Relaxed structures from a DFT study of a 4-layer stack of BN in Ab Ba Ac Ca stacking; sites lettered from the bottom, anions in capitals

They can include metastable forms, forms that only their symmetry keeps from distorting, and reference structures, such as a clean host or a free molecule. Many lattices were held, and may come from another functional.

A free-standing sheet (4 B and 4 N atoms), relaxed in r2SCAN+rVV10:
8
Lattice="2.1632 -1.2489 0 2.1632 1.2489 0 0 0 24" pbc="T T F"
N 0 0 7.08
B 1.442 0 7.082
B 0 0 10.367
N 1.442 0 10.367
N 0 0 13.631
B 2.884 0 13.632
B 0 0 16.92
N 2.884 0 16.922

A free-standing sheet (4 B and 4 N atoms), relaxed in rev-vdW-DF2:
8
Lattice="2.1726 -1.2544 0 2.1726 1.2544 0 0 0 24" pbc="T T F"
N 0 0 7.084
B 1.448 0 7.085
B 0 0 10.369
N 1.448 0 10.369
N 0 0 13.629
B 2.897 0 13.63
B 0 0 16.917
N 2.897 0 16.918

A free-standing sheet (4 B and 4 N atoms), relaxed in optB86b-vdW:
8
Lattice="2.1739 -1.2551 0 2.1739 1.2551 0 0 0 24" pbc="T T F"
N 0 0 7.103
B 1.449 0 7.105
B 0 0 10.375
N 1.449 0 10.375
N 0 0 13.623
B 2.899 0 13.623
B 0 0 16.897
N 2.899 0 16.898

A free-standing sheet (4 B and 4 N atoms), relaxed in LDA:
8
Lattice="2.156 -1.2447 0 2.156 1.2447 0 0 0 24" pbc="T T F"
N 0 0 7.135
B 1.437 0 7.137
B 0 0 10.384
N 1.437 0 10.384
N 0 0 13.613
B 2.875 0 13.614
B 0 0 16.865
N 2.875 0 16.868
